Relaxed structures: amorphous Nb57Hf31Ta12 oxide

A learned potential made each cell by melting and quenching, and DFT then relaxed it at 0 K.

A cell of the glass, with its volume free (Hf9Nb17O68Ta3), relaxed in r2SCAN+rVV10:
97
Lattice="11.2559 0 0 0 11.2559 0 0 0 11.2559" pbc="T T T"
Nb 5.76 5.068 0.142
O 1.712 6.741 0.343
Nb 2.849 3.45 0.607
O 7.189 3.825 0.593
O 9.739 6.168 0.595
O 5.679 1.353 0.836
O 4.424 6.704 0.943
Hf 4.648 8.812 1.136
O 4.784 3.786 1.321
O 3.261 10.421 1.261
O 2.905 1.802 1.452
O 8.819 8.558 1.559
Nb 8.21 6.776 1.739
O 1.96 4.538 1.767
Nb 4.392 0.645 1.922
O 8.099 1.674 1.892
Nb 6.645 2.728 2.038
O 0.348 9.493 2.066
O 6.531 5.568 2.226
Ta 1.993 6.447 2.233
O 2.887 8.218 2.405
O 5.428 10.222 2.425
O 10.046 0.269 2.48
O 6.412 7.904 2.658
Nb 9.828 9.743 2.702
Hf 2.044 9.951 2.916
O 10.191 3.725 3.149
O 0.429 6.559 3.104
O 5.278 1.731 3.278
O 9.011 6.298 3.305
Hf 9.408 1.972 3.442
O 3.405 5.997 3.516
O 8.017 10.232 3.544
Ta 5.387 6.383 3.589
O 3.248 0.172 3.727
O 7.559 3.227 3.808
Nb 6.429 9.519 4.051
O 0.19 1.488 4.226
O 5.067 4.481 4.201
Hf 10.546 5.258 4.336
O 10.278 8.983 4.395
O 1.304 4.413 4.474
O 4.72 8.073 4.514
O 1.655 9.271 4.832
O 2.984 2.589 5.041
O 6.642 6.142 5.012
O 5.601 10.803 5.111
Nb 4.4 1.179 5.156
Hf 3.26 4.69 5.2
O 8.898 1.211 5.288
Nb 1.002 2.618 5.344
Hf 6.706 4.028 5.456
O 7.255 8.582 5.517
O 5.683 2.338 5.759
O 0.052 6.624 5.844
O 10.577 3.62 5.852
O 8.868 5.34 5.908
Hf 3.177 8.426 5.921
O 2.847 6.498 6.074
Ta 11.076 8.696 6.108
Nb 7.939 7.058 6.382
O 4.957 4.746 6.734
O 3.968 0.527 6.823
O 10.341 10.383 6.816
O 2.102 4.279 6.906
Nb 9.051 0.542 6.959
O 1.105 1.727 7.024
O 9.514 7.918 6.972
O 7.7 3.438 7.144
O 1.373 8.32 7.198
O 4.243 9.189 7.325
O 7.336 0.164 7.448
Nb 9.451 3.881 7.476
Hf 1.198 6.124 7.469
Nb 5.383 10.698 7.807
O 7.037 6.653 7.87
O 9.738 2.02 7.977
O 0.129 4.376 8.287
Hf 1.612 3.014 8.444
O 6.554 9.178 8.45
O 3.634 3.125 8.627
Nb 4.562 4.701 8.562
O 2.903 6.098 8.696
O 9.039 5.093 8.951
O 0.159 6.824 9.19
O 4.949 11.232 9.366
O 6.009 4.217 9.609
O 5.181 6.592 9.712
Nb 6.759 7.876 9.669
O 8.729 7.936 9.731
Nb 9.808 6.453 9.989
O 1.669 3.008 10.487
Nb 3.211 6.882 10.455
O 3.536 8.638 10.619
O 3.759 4.819 10.665
O 6.18 8.874 11.121
O 7.23 6.39 11.226

A cell of the glass, with its volume free (Hf9Nb16O68Ta4), relaxed in r2SCAN+rVV10:
97
Lattice="10.9921 0 0 0 10.9921 0 0 0 10.9921" pbc="T T T"
Nb 3.157 5.671 0.121
O 1.208 4.58 0.246
O 6.459 4.729 0.166
O 8.469 1.731 0.335
O 5.079 10.204 0.324
Nb 0.263 9.621 0.677
O 4.059 4.248 0.825
O 10.872 7.811 0.906
O 9.971 4.165 0.996
O 7.437 9.984 0.968
Nb 0.423 2.834 1.5
Hf 0.14 5.935 1.634
Ta 8.665 0.31 1.655
O 2.31 6.121 1.888
O 2.196 2.283 2.108
O 7.631 3.855 2.075
Hf 5.642 4.428 2.112
O 1.205 10.463 2.071
Nb 5.662 10.486 2.133
O 10.297 1.459 2.242
O 5.311 2.426 2.43
O 9.806 9.959 2.465
O 5.922 6.351 2.694
O 9.464 5.99 2.83
O 4.086 0.204 2.941
O 7.176 0.526 2.853
O 0.711 4.276 2.925
O 5.586 8.897 2.968
Nb 3.685 2.061 3.193
O 3.796 4.297 3.436
O 0.606 6.87 3.548
Nb 0.159 10.899 3.73
Hf 8.301 4.552 3.805
Nb 2.352 5.427 3.793
O 9.382 2.964 4.249
Ta 6.295 7.451 4.191
O 6.421 4.402 4.44
O 0.753 1.553 4.523
O 7.967 6.663 4.524
Nb 10.04 6.887 4.612
O 2.998 6.97 4.59
O 1.139 9.68 4.64
O 9.428 0.101 4.798
O 3.385 2.112 5.041
Nb 0.022 3.255 5.129
O 7.052 9.095 5.062
O 1.536 4.487 5.236
O 9.561 8.592 5.346
O 9.835 5.139 5.398
O 5.394 6.593 5.55
Hf 2.22 8.34 5.803
Nb 8.192 10.281 5.93
O 3.954 9.393 6.007
O 0.416 7.173 6.193
O 5.589 2.739 6.282
Ta 5.712 4.774 6.287
O 6.483 0.135 6.573
O 3.89 4.363 6.622
O 2.752 0.575 6.947
Nb 3.661 2.405 6.928
O 10.604 3.149 6.882
O 7.61 3.849 6.891
O 0.908 9.479 7.246
O 8.607 1.21 7.34
O 8.948 6.662 7.354
Nb 10.067 8.114 7.384
Nb 4.628 10.356 7.44
O 2.727 7.44 7.549
Nb 6.903 1.991 7.558
O 8.892 9.611 7.58
Hf 9.304 4.655 7.785
O 5.965 5.588 7.968
O 4.924 1.339 8.076
O 2.368 2.702 8.276
Ta 1.606 10.771 8.35
O 0.22 5.204 8.447
O 5.713 9.167 8.426
O 0.104 0.867 8.578
Nb 1.588 6.672 8.759
O 3.421 10.161 8.864
O 10.926 7.749 8.974
O 7.284 2.571 9.263
O 2.621 5.052 9.298
Hf 9.258 1.127 9.377
O 9.8 3.157 9.356
Hf 0.971 3.553 9.409
O 7.506 10.953 9.443
O 8.337 5.222 9.519
Hf 6.476 6.167 9.769
Nb 6.523 9.594 10.143
O 7.322 7.921 10.222
O 1.256 9.987 10.158
O 2.055 7.265 10.415
O 4.68 6.632 10.6
O 0.713 2.082 10.838
O 9.808 10.685 10.937
Hf 8.24 3.746 10.983

A cell of the glass, with its volume free (Hf9Nb17O68Ta3), relaxed in r2SCAN+rVV10:
97
Lattice="10.8222 0 0 0 10.8222 0 0 0 10.8222" pbc="T T T"
O 8.666 7.804 0.101
O 2.626 9.504 0.053
O 6.399 1.502 0.17
O 1.91 4.524 0.634
O 10.651 2.841 0.715
O 6.584 5.99 0.661
O 8.136 10.276 0.946
O 9.68 5.175 1.069
O 4.104 5.385 1.117
Hf 1.072 8.949 1.107
O 0.627 0.292 1.461
O 4.27 0.469 1.561
O 8.398 2.447 1.817
Nb 7.199 1.105 1.878
O 4.79 8.14 1.863
O 1.806 7.219 1.966
Nb 2.343 5.543 2.238
Hf 5.495 6.283 2.338
O 10.175 9.061 2.464
O 7.557 7.375 2.58
Hf 9.8 3.812 2.676
Nb 8.291 9.086 2.69
Ta 4.483 9.741 2.674
O 6.444 10.122 2.775
O 2.52 9.495 2.882
Nb 10.631 0.472 3.142
O 6.002 2.024 3.058
O 0.843 4.821 3.142
O 8.728 0.299 3.282
O 6.722 4.952 3.327
O 0.042 2.249 3.392
O 3.729 5.709 3.567
O 9.465 5.584 3.844
O 8.561 3.224 4.241
Nb 6.38 3.304 4.406
O 5.793 7.167 4.354
Hf 7.796 6.5 4.603
O 8.3 8.69 4.586
O 4.407 9.519 4.615
O 0.817 10.662 4.561
O 0.999 7.483 4.686
Hf 2.311 9.067 4.893
O 4.77 3.818 5.133
Nb 0.111 5.934 5.123
O 1.744 4.804 5.468
Hf 3.642 5.378 5.674
O 3.426 7.503 5.715
O 6.957 2.182 5.775
O 7.329 4.837 5.811
O 9.446 6.974 5.932
Nb 5.348 8.094 5.966
Nb 8.764 2.935 6.152
O 10.252 4.144 6.197
O 9.754 1.418 6.291
O 6.679 9.664 6.35
O 10.243 9.702 6.373
O 2.315 10.278 6.484
O 7.128 7.278 6.58
Nb 8.715 8.813 6.599
Ta 0.754 0.527 6.682
O 1.452 2.299 6.683
O 5.087 6.208 6.868
O 0.622 6.02 7.167
Nb 1.296 4.095 7.423
O 3.149 4.373 7.488
Ta 6.689 5.342 7.65
O 4.757 8.906 7.683
O 7.87 3.562 7.886
O 8.228 10.058 8.148
O 1.711 8.291 8.206
Nb 6.156 10.288 8.201
O 6.369 1.323 8.283
O 9.562 8.108 8.414
O 0.543 0.405 8.476
O 5.48 4.591 8.839
Nb 0.33 7.15 8.765
O 7.591 6.315 8.936
O 0.317 3.099 9.013
O 1.652 5.208 9.202
Hf 3.348 8.735 9.197
O 4.349 10.771 9.223
O 9.95 5.568 9.44
Nb 7.46 2.383 9.53
O 8.92 1.322 9.748
O 3.888 6.934 9.651
O 6.585 9.442 9.8
Hf 3.719 4.984 9.908
Nb 8.635 9.416 10.033
Hf 0.162 1.143 10.333
O 2.141 1.399 10.428
O 4.226 2.959 10.359
O 7.885 3.939 10.42
O 10.42 9.912 10.447
Nb 0.241 4.384 10.477
Nb 3.919 1.187 10.627
O 0.646 7.461 10.569
Nb 8.209 5.868 10.718

A cell of the glass, with its volume free (Hf9Nb16O68Ta4), relaxed in r2SCAN+rVV10:
97
Lattice="11.9616 0 0 0 11.9616 0 0 0 11.9616" pbc="T T T"
O 1.906 6.333 0.039
O 4.321 11.334 0.041
O 9.766 11.238 0.104
O 11.665 1.977 0.157
O 9.467 3.437 0.325
O 2.223 3.78 0.268
O 9.182 6.39 0.312
Hf 5.538 7.723 0.482
Nb 1.32 7.959 0.476
O 7.506 8.516 0.521
Ta 5.965 0.201 0.644
O 2.377 1.083 0.707
Ta 10.917 10.013 0.789
Nb 8.391 4.754 0.901
Nb 3.476 5.079 0.869
O 0.604 10.799 1.007
O 7.852 1.083 1.065
O 4.861 3.928 1.314
O 6.705 6.409 1.699
Nb 8.617 7.652 1.674
O 6.466 10.831 1.842
O 4.811 1.337 1.867
O 4.384 8.136 1.963
O 10.223 1.202 2.07
O 10.023 8.916 2.068
O 1.494 7.993 2.303
O 7.696 3.628 2.402
Nb 2.928 1.332 2.571
O 3.041 5.656 2.593
O 1.252 2.326 2.663
O 8.885 5.902 2.707
O 2.817 11.486 2.755
Hf 5.742 3.036 2.927
Ta 8.406 1.03 3.018
Nb 11.391 2.356 3.136
O 10.705 4.01 3.084
O 7.553 8.33 3.312
O 6.661 1.279 3.548
Hf 3.161 7.611 3.498
O 8.592 11.251 3.576
O 3.849 2.811 3.691
O 5.318 4.968 3.719
Nb 6.428 6.611 3.728
Hf 6.882 10.169 3.712
O 4.917 10.555 3.942
Hf 8.788 4.428 4.195
O 9.29 2.192 4.307
O 5.136 7.657 4.447
O 2.52 9.218 4.602
Nb 3.314 10.863 4.699
O 2.413 0.752 4.813
Nb 3.633 4.573 4.849
O 11.742 1.832 4.901
O 7.009 3.446 4.928
O 7.585 5.977 4.971
O 3.009 6.272 5.07
O 2.071 3.621 5.406
O 6.831 10.492 5.716
O 9.922 4.394 5.77
Nb 1.789 1.946 6.222
O 4.773 4.094 6.235
O 5.749 1.219 6.294
Hf 10.286 2.587 6.333
O 4.052 11.069 6.439
Ta 6.351 2.895 6.61
O 8.204 2.311 7.014
O 0.243 2.62 7.144
Nb 5.919 11.297 7.093
O 3.286 2.065 7.331
O 10.325 0.495 7.38
O 1.438 0.482 7.736
O 7.51 11.956 8.073
O 10.143 2.713 8.427
O 5.738 9.898 8.38
Nb 8.949 1.102 8.514
O 6.195 3.286 8.58
O 4.95 0.356 8.778
Hf 11.837 1.377 8.809
Nb 3.104 0.805 8.875
O 0.649 2.963 9.772
O 3.178 10.914 9.803
O 10.281 0.671 9.992
Nb 5.13 10.522 10.072
O 3.163 2.031 10.189
O 8.202 1.988 10.313
O 1.197 0.446 10.356
Nb 6.639 3.009 10.382
O 5.176 8.869 10.836
O 6.6 11.371 10.943
O 5.667 1.9 11.395
Nb 1.359 2.367 11.358
O 7.104 4.5 11.437
O 4.575 6.151 11.744
O 11.525 8.577 11.7
Hf 2.29 11.221 11.705
O 2.482 9.195 11.766
Hf 9.716 1.361 11.878

A cell of the glass, with its volume free (Hf9Nb17O68Ta3), relaxed in r2SCAN+rVV10:
97
Lattice="10.7239 0 0 0 10.7239 0 0 0 10.7239" pbc="T T T"
O 7.32 3.888 0.068
Hf 3.114 1.578 0.292
O 7.286 10.217 0.292
O 4.581 3.283 0.431
O 1.066 1.483 0.511
O 8.078 7.275 0.505
O 5.204 8.099 0.547
O 0.669 8.577 0.616
O 0.328 6.071 1.019
O 2.731 10.172 0.979
Ta 9.731 7.642 1.299
O 2.676 7.358 1.38
O 9.149 1.218 1.467
Nb 6.359 3.797 1.613
O 6.632 1.85 1.966
Nb 7.81 10.648 1.961
O 9.093 9.284 2.092
O 5.322 5.49 2.193
O 2.695 4.339 2.274
Nb 1.846 9.176 2.319
O 3.522 1.344 2.359
Ta 1.687 5.886 2.415
Hf 4.646 7.485 2.382
O 6.047 10.302 2.77
O 7.62 4.437 2.852
O 9.077 6.768 2.934
O 0.608 7.758 2.964
O 0.825 10.651 3.014
Nb 5.147 1.186 3.146
O 6.46 7.768 3.132
O 5.109 3.209 3.214
O 3.431 8.956 3.26
Ta 7.315 6.197 3.668
O 3.265 6.334 3.667
O 0.488 5.327 3.805
Nb 3.991 4.541 3.941
O 8.378 0.52 4.143
Nb 10.506 0.267 4.527
O 10.401 2.472 4.75
O 2.428 3.808 4.728
O 5.611 5.725 4.784
Hf 10.219 7.163 4.823
O 10.033 9.247 4.801
O 5.463 1.176 5.027
O 8.153 6.496 5.246
Nb 0.612 3.927 5.302
O 1.354 7.539 5.402
O 6.486 9.307 5.636
O 1.137 0.506 5.712
O 4.734 3.777 5.719
Nb 7.479 0.347 5.818
O 10.409 5.462 6.107
O 7.364 2.087 6.437
O 4.152 7.33 6.483
Nb 5.299 2.322 6.804
Nb 5.444 5.608 6.757
O 8.974 10.563 6.856
O 9.669 7.649 7.033
Hf 2.243 7.994 6.996
Nb 5.304 8.897 7.008
O 3.533 9.705 6.969
O 3.621 1.706 7.076
O 1.307 3.553 7.065
O 5.988 0.213 7.382
O 6.708 4.443 7.376
Hf 2.041 0.48 7.577
O 6.254 7.174 7.628
O 0.909 9.464 7.677
O 9.575 3.955 7.828
O 4.059 4.889 7.877
Nb 9.881 5.947 8.051
O 1.239 6.67 8.063
Nb 9.652 9.248 8.195
O 0.486 1.467 8.545
O 5.858 2.461 8.703
Nb 0.727 3.349 8.846
O 7.922 8.902 8.784
Hf 7.909 3.481 8.889
O 8.209 5.876 8.921
O 5.482 9.153 8.984
O 8.177 1.49 9.348
O 2.734 8.124 9.312
O 2.859 0.282 9.373
Hf 6.457 0.468 9.374
O 0.359 5.167 9.472
O 2.515 3.095 9.605
O 10.183 7.534 9.552
Hf 6.759 7.422 9.746
Nb 4.101 4.586 9.793
O 10.008 10.22 9.804
O 5.534 5.755 9.943
O 9.894 3.086 10.096
Nb 1.328 7.009 10.051
Hf 3.906 9.397 10.306
O 2.725 5.607 10.375
Nb 10.09 1.232 10.561
O 4.916 0.54 10.655

A cell of the glass, with its volume free (Hf9Nb16O68Ta4), relaxed in r2SCAN+rVV10:
97
Lattice="11.2343 0 0 0 11.2343 0 0 0 11.2343" pbc="T T T"
O 5.765 4.782 0.014
O 1.794 9.3 0.087
O 7.703 0.282 0.362
O 10.407 10.764 0.397
O 9.535 2.395 0.456
O 10.12 7.062 0.506
O 1.268 4.516 0.555
O 4.968 8.876 0.59
Hf 11.216 8.783 0.807
Ta 3.288 9.969 0.93
Nb 7.75 2 0.962
O 0.795 2.096 1.106
O 5.904 2.47 1.375
Nb 6.058 4.787 1.806
Nb 6.517 9.362 1.886
O 2.555 0.099 2.031
O 10.457 4.911 1.989
O 0.889 7.339 2.042
O 7.243 6.275 2.065
O 7.88 3.933 2.199
O 5.556 10.892 2.325
O 4.416 5.772 2.411
O 3.207 8.711 2.377
O 2.835 3.152 2.571
Hf 0.73 3.503 2.576
O 8.208 9.557 2.642
O 10.988 9.721 2.604
O 7.744 1.236 2.811
Ta 8.809 5.576 3.033
O 5.791 8.14 3.046
O 9.625 7.385 3.131
O 10.158 2.59 3.208
Hf 5.687 1.584 3.316
O 5.391 3.642 3.444
O 1.691 5.156 3.57
Nb 0.491 6.779 3.732
Nb 4.027 7.585 3.677
Nb 3.58 4.369 3.783
Nb 2.281 0.594 3.862
Nb 9.683 9.362 3.872
O 1.167 1.991 4.072
Nb 9.005 1.663 4.217
O 4.004 1.061 4.304
O 9.853 0.024 4.465
O 10.504 5.409 4.498
O 2.061 7.573 4.603
O 8.043 5.435 4.687
O 4.291 6.05 4.819
O 10.987 8.314 4.923
O 6.755 1.589 5.022
O 1.733 10.448 5.013
O 4.382 8.752 5.06
O 8.41 9.4 5.501
O 8.878 2.979 5.555
O 3.587 3.799 5.558
O 6.18 4.06 6.159
Nb 1.283 8.92 6.184
Hf 9.396 4.968 6.252
Ta 7.095 2.558 6.724
Nb 4.603 5.164 6.713
O 5.911 10.013 6.793
O 8.254 0.769 6.944
O 5.534 6.919 6.863
O 11.143 4.351 6.983
Nb 4.719 8.566 6.964
Nb 7.782 10.253 7.01
O 2.952 5.853 7.181
O 0.752 7.228 7.154
O 2.887 8.966 7.224
O 0.024 9.593 7.312
O 9.286 6.574 7.409
O 8.389 3.685 7.804
Hf 1.189 5.384 7.968
O 5.992 2.152 8.162
Hf 10.412 7.909 8.316
O 8.774 9.279 8.304
O 4.969 4.638 8.49
O 4.995 8.616 8.944
O 6.971 10.732 9.143
O 2.229 4.116 9.152
Hf 9.172 3.065 9.536
O 0.181 6.293 9.527
O 9.597 0.93 9.568
Hf 5.429 3.306 9.833
O 11.145 3.163 9.93
O 1.455 1.189 10.088
O 10.331 8.882 10.134
Ta 5.674 9.793 10.154
Hf 8.803 10.315 10.188
O 7.335 2.749 10.379
O 9.142 4.849 10.495
Nb 1.97 3.073 10.614
O 3.783 2.662 10.74
O 4.239 10.924 10.694
Nb 11.045 1.181 10.972
Nb 10.714 5.437 11.223
O 7.3 9.116 11.175
